Relaxed structures from a DFT study of CF3 adsorbed on bare Ru(0001)

They can include metastable forms and reference structures, such as a clean host or a free molecule. Learned potentials proposed many of the starting structures, and made any amorphous part.

A slab (CF3Ru64), relaxed in r2SCAN+rVV10 with the first 32 atoms held:
68
Lattice="10.788 0 0 -5.394 9.3427 0 0 0 23" pbc="T T F"
Ru 0 1.557 5
Ru 2.697 1.557 5
Ru 5.394 1.557 5
Ru 8.091 1.557 5
Ru -1.349 3.893 5
Ru 1.349 3.893 5
Ru 4.045 3.893 5
Ru 6.743 3.893 5
Ru -2.697 6.229 5
Ru 0 6.229 5
Ru 2.697 6.229 5
Ru 5.394 6.229 5
Ru -4.045 8.564 5
Ru -1.349 8.564 5
Ru 1.349 8.564 5
Ru 4.045 8.564 5
Ru 1.349 0.779 7.126
Ru 4.045 0.779 7.126
Ru 6.743 0.779 7.126
Ru 9.44 0.779 7.126
Ru 0 3.114 7.126
Ru 2.697 3.114 7.126
Ru 5.394 3.114 7.126
Ru 8.091 3.114 7.126
Ru -1.349 5.45 7.126
Ru 1.349 5.45 7.126
Ru 4.045 5.45 7.126
Ru 6.743 5.45 7.126
Ru -2.697 7.786 7.126
Ru 0 7.786 7.126
Ru 2.697 7.786 7.126
Ru 5.394 7.786 7.126
Ru 0.007 1.552 9.247
Ru 2.707 1.552 9.234
Ru 5.4 1.553 9.245
Ru 8.1 1.552 9.247
Ru 1.363 3.888 9.24
Ru 4.06 3.888 9.229
Ru 2.707 6.222 9.245
Ru 1.357 8.56 9.247
Ru 4.053 8.562 9.248
Ru -1.344 3.884 9.263
Ru 6.755 3.886 9.254
Ru -2.684 6.222 9.252
Ru 0.009 6.226 9.254
Ru 5.401 6.226 9.252
Ru -4.039 8.555 9.252
Ru -1.339 8.559 9.251
Ru 1.349 0.737 11.281
Ru 4.054 0.769 11.293
Ru 6.744 0.778 11.299
Ru 9.434 0.764 11.294
Ru 0.002 3.115 11.31
Ru 2.679 3.114 11.347
Ru 5.404 3.111 11.292
Ru 8.071 3.109 11.299
Ru 6.748 5.447 11.297
Ru -1.354 5.456 11.295
Ru 1.348 5.483 11.288
Ru 4.063 5.456 11.289
Ru -2.691 7.779 11.297
Ru 0.001 7.791 11.298
Ru 2.7 7.789 11.294
Ru 5.394 7.783 11.298
C 2.175 3.2 13.374
F 0.749 3.022 13.556
F 2.396 4.388 13.995
F 2.701 2.263 14.182

A slab (CF3Ru64), relaxed in r2SCAN+rVV10 with the first 32 atoms held:
68
Lattice="10.788 0 0 -5.394 9.3427 0 0 0 23" pbc="T T F"
Ru 0 1.557 5
Ru 2.697 1.557 5
Ru 5.394 1.557 5
Ru 8.091 1.557 5
Ru -1.349 3.893 5
Ru 1.349 3.893 5
Ru 4.045 3.893 5
Ru 6.743 3.893 5
Ru -2.697 6.229 5
Ru 0 6.229 5
Ru 2.697 6.229 5
Ru 5.394 6.229 5
Ru -4.045 8.564 5
Ru -1.349 8.564 5
Ru 1.349 8.564 5
Ru 4.045 8.564 5
Ru 1.349 0.779 7.126
Ru 4.045 0.779 7.126
Ru 6.743 0.779 7.126
Ru 9.44 0.779 7.126
Ru 0 3.114 7.126
Ru 2.697 3.114 7.126
Ru 5.394 3.114 7.126
Ru 8.091 3.114 7.126
Ru -1.349 5.45 7.126
Ru 1.349 5.45 7.126
Ru 4.045 5.45 7.126
Ru 6.743 5.45 7.126
Ru -2.697 7.786 7.126
Ru 0 7.786 7.126
Ru 2.697 7.786 7.126
Ru 5.394 7.786 7.126
Ru 0.008 1.552 9.248
Ru 2.704 1.551 9.247
Ru 5.402 1.555 9.247
Ru -1.337 3.893 9.238
Ru 1.352 3.89 9.248
Ru 4.057 3.886 9.247
Ru -2.681 6.224 9.239
Ru 0.014 6.229 9.225
Ru -4.037 8.559 9.248
Ru -1.339 8.555 9.247
Ru 8.093 1.546 9.258
Ru 6.749 3.887 9.256
Ru 2.709 6.22 9.252
Ru 5.393 6.22 9.259
Ru 1.355 8.561 9.251
Ru 4.058 8.562 9.253
Ru 1.349 0.775 11.297
Ru 4.048 0.781 11.297
Ru 6.732 0.757 11.298
Ru 9.446 0.761 11.293
Ru 0.029 3.103 11.287
Ru 2.703 3.11 11.297
Ru 5.378 3.099 11.295
Ru 8.104 3.081 11.299
Ru 1.351 5.446 11.29
Ru 4.026 5.443 11.298
Ru 6.728 5.471 11.299
Ru -2.688 7.811 11.288
Ru 0.004 7.784 11.293
Ru 2.704 7.784 11.296
Ru 5.388 7.792 11.292
Ru -1.368 5.431 11.36
C -1.98 5.081 13.33
F 8.608 3.706 13.612
F 7.515 5.59 13.61
F -1.226 5.519 14.335

A slab (CF3Ru64), relaxed in r2SCAN+rVV10 with the first 32 atoms held:
68
Lattice="10.788 0 0 -5.394 9.3427 0 0 0 23" pbc="T T F"
Ru 0 1.557 5
Ru 2.697 1.557 5
Ru 5.394 1.557 5
Ru 8.091 1.557 5
Ru -1.349 3.893 5
Ru 1.349 3.893 5
Ru 4.045 3.893 5
Ru 6.743 3.893 5
Ru -2.697 6.229 5
Ru 0 6.229 5
Ru 2.697 6.229 5
Ru 5.394 6.229 5
Ru -4.045 8.564 5
Ru -1.349 8.564 5
Ru 1.349 8.564 5
Ru 4.045 8.564 5
Ru 1.349 0.779 7.126
Ru 4.045 0.779 7.126
Ru 6.743 0.779 7.126
Ru 9.44 0.779 7.126
Ru 0 3.114 7.126
Ru 2.697 3.114 7.126
Ru 5.394 3.114 7.126
Ru 8.091 3.114 7.126
Ru -1.349 5.45 7.126
Ru 1.349 5.45 7.126
Ru 4.045 5.45 7.126
Ru 6.743 5.45 7.126
Ru -2.697 7.786 7.126
Ru 0 7.786 7.126
Ru 2.697 7.786 7.126
Ru 5.394 7.786 7.126
Ru 0.015 1.553 9.229
Ru 8.106 1.552 9.24
Ru -1.338 3.886 9.245
Ru -2.689 6.225 9.247
Ru 0.008 6.227 9.248
Ru -4.039 8.56 9.245
Ru -1.34 8.559 9.247
Ru 1.355 8.56 9.246
Ru 4.056 8.559 9.234
Ru 5.398 1.548 9.263
Ru 2.709 1.55 9.254
Ru 1.356 3.89 9.252
Ru 4.058 3.887 9.251
Ru 6.752 3.89 9.255
Ru 2.704 6.22 9.252
Ru 5.403 6.224 9.251
Ru 1.359 0.775 11.292
Ru 4.026 0.773 11.299
Ru 6.744 0.779 11.31
Ru 9.422 0.779 11.346
Ru 0.018 3.121 11.289
Ru 2.702 3.112 11.297
Ru 5.389 3.12 11.295
Ru 8.09 3.147 11.288
Ru 1.349 5.447 11.298
Ru 4.052 5.444 11.297
Ru -1.345 5.453 11.294
Ru 6.743 5.456 11.298
Ru 2.698 7.745 11.281
Ru -2.696 7.785 11.299
Ru -0.005 7.771 11.294
Ru 5.402 7.776 11.293
C 8.918 0.878 13.373
F 7.497 0.673 13.558
F 9.113 2.082 13.976
F 4.07 9.309 14.194

A slab (CF3Ru64), relaxed in rev-vdW-DF2 with the first 32 atoms held:
68
Lattice="10.8452 0 0 -5.4226 9.3922 0 0 0 23.1219" pbc="T T F"
Ru 0 1.565 5.027
Ru 2.711 1.565 5.027
Ru 5.423 1.565 5.027
Ru 8.134 1.565 5.027
Ru -1.356 3.914 5.027
Ru 1.356 3.914 5.027
Ru 4.066 3.914 5.027
Ru 6.779 3.914 5.027
Ru -2.711 6.262 5.027
Ru 0 6.262 5.027
Ru 2.711 6.262 5.027
Ru 5.423 6.262 5.027
Ru -4.066 8.609 5.027
Ru -1.356 8.609 5.027
Ru 1.356 8.609 5.027
Ru 4.066 8.609 5.027
Ru 1.356 0.783 7.164
Ru 4.066 0.783 7.164
Ru 6.779 0.783 7.164
Ru 9.49 0.783 7.164
Ru 0 3.131 7.164
Ru 2.711 3.131 7.164
Ru 5.423 3.131 7.164
Ru 8.134 3.131 7.164
Ru -1.356 5.479 7.164
Ru 1.356 5.479 7.164
Ru 4.066 5.479 7.164
Ru 6.779 5.479 7.164
Ru -2.711 7.827 7.164
Ru 0 7.827 7.164
Ru 2.711 7.827 7.164
Ru 5.423 7.827 7.164
Ru 0.009 1.556 9.279
Ru 2.716 1.563 9.293
Ru 5.428 1.561 9.295
Ru 8.144 1.562 9.292
Ru -1.346 3.905 9.289
Ru 1.362 3.909 9.284
Ru 4.073 3.909 9.298
Ru 6.784 3.909 9.299
Ru -2.703 6.263 9.311
Ru 0.006 6.259 9.295
Ru 2.72 6.261 9.299
Ru 5.432 6.255 9.297
Ru -4.057 8.604 9.301
Ru -1.349 8.606 9.295
Ru 1.359 8.605 9.295
Ru 4.072 8.607 9.299
Ru 8.103 3.116 11.347
Ru 1.391 5.501 11.343
Ru 1.363 0.777 11.354
Ru 4.068 0.783 11.36
Ru 6.778 0.781 11.355
Ru 9.49 0.767 11.351
Ru -0.007 3.147 11.411
Ru 2.724 3.129 11.354
Ru 5.42 3.128 11.358
Ru -1.36 5.479 11.371
Ru 4.073 5.478 11.357
Ru 6.771 5.48 11.355
Ru -2.715 7.846 11.361
Ru 0.007 7.837 11.356
Ru 2.713 7.83 11.358
Ru 5.426 7.825 11.357
C -0.266 3.533 13.464
F -0.903 4.828 13.667
F -1.093 2.684 14.139
F 0.861 3.626 14.217

A slab (CF3Ru64), relaxed in vdW-DF2 with the first 32 atoms held:
68
Lattice="11.1785 0 0 -5.5893 9.6809 0 0 0 23.8326" pbc="T T F"
Ru 0 1.613 5.181
Ru 2.795 1.613 5.181
Ru 5.589 1.613 5.181
Ru 8.384 1.613 5.181
Ru -1.398 4.034 5.181
Ru 1.398 4.034 5.181
Ru 4.191 4.034 5.181
Ru 6.987 4.034 5.181
Ru -2.795 6.455 5.181
Ru 0 6.455 5.181
Ru 2.795 6.455 5.181
Ru 5.589 6.455 5.181
Ru -4.191 8.874 5.181
Ru -1.398 8.874 5.181
Ru 1.398 8.874 5.181
Ru 4.191 8.874 5.181
Ru 1.398 0.807 7.384
Ru 4.191 0.807 7.384
Ru 6.987 0.807 7.384
Ru 9.782 0.807 7.384
Ru 0 3.227 7.384
Ru 2.795 3.227 7.384
Ru 5.589 3.227 7.384
Ru 8.384 3.227 7.384
Ru -1.398 5.647 7.384
Ru 1.398 5.647 7.384
Ru 4.191 5.647 7.384
Ru 6.987 5.647 7.384
Ru -2.795 8.068 7.384
Ru 0 8.068 7.384
Ru 2.795 8.068 7.384
Ru 5.589 8.068 7.384
Ru 0.006 1.612 9.571
Ru 2.799 1.611 9.576
Ru 5.596 1.609 9.581
Ru 8.392 1.61 9.576
Ru -1.389 4.028 9.571
Ru 1.401 4.032 9.571
Ru 4.199 4.028 9.589
Ru 6.99 4.029 9.587
Ru 0.006 6.449 9.576
Ru -2.787 6.454 9.59
Ru 2.801 6.453 9.586
Ru 5.595 6.451 9.58
Ru -4.184 8.869 9.587
Ru -1.391 8.871 9.581
Ru 1.402 8.872 9.58
Ru 4.196 8.872 9.589
Ru 1.409 0.782 11.694
Ru 4.194 0.806 11.704
Ru 6.988 0.807 11.704
Ru 9.777 0.784 11.7
Ru 2.816 3.231 11.699
Ru 5.592 3.221 11.707
Ru 8.359 3.229 11.694
Ru 4.196 5.647 11.704
Ru 6.988 5.646 11.703
Ru -1.41 5.661 11.7
Ru 1.418 5.669 11.695
Ru -2.79 8.072 11.708
Ru 0.002 8.067 11.704
Ru 2.793 8.066 11.706
Ru 5.592 8.064 11.704
Ru 0.002 3.226 11.768
C -0.015 3.243 13.923
F -0.932 2.35 14.5
F 1.214 2.909 14.511
F -0.344 4.489 14.485
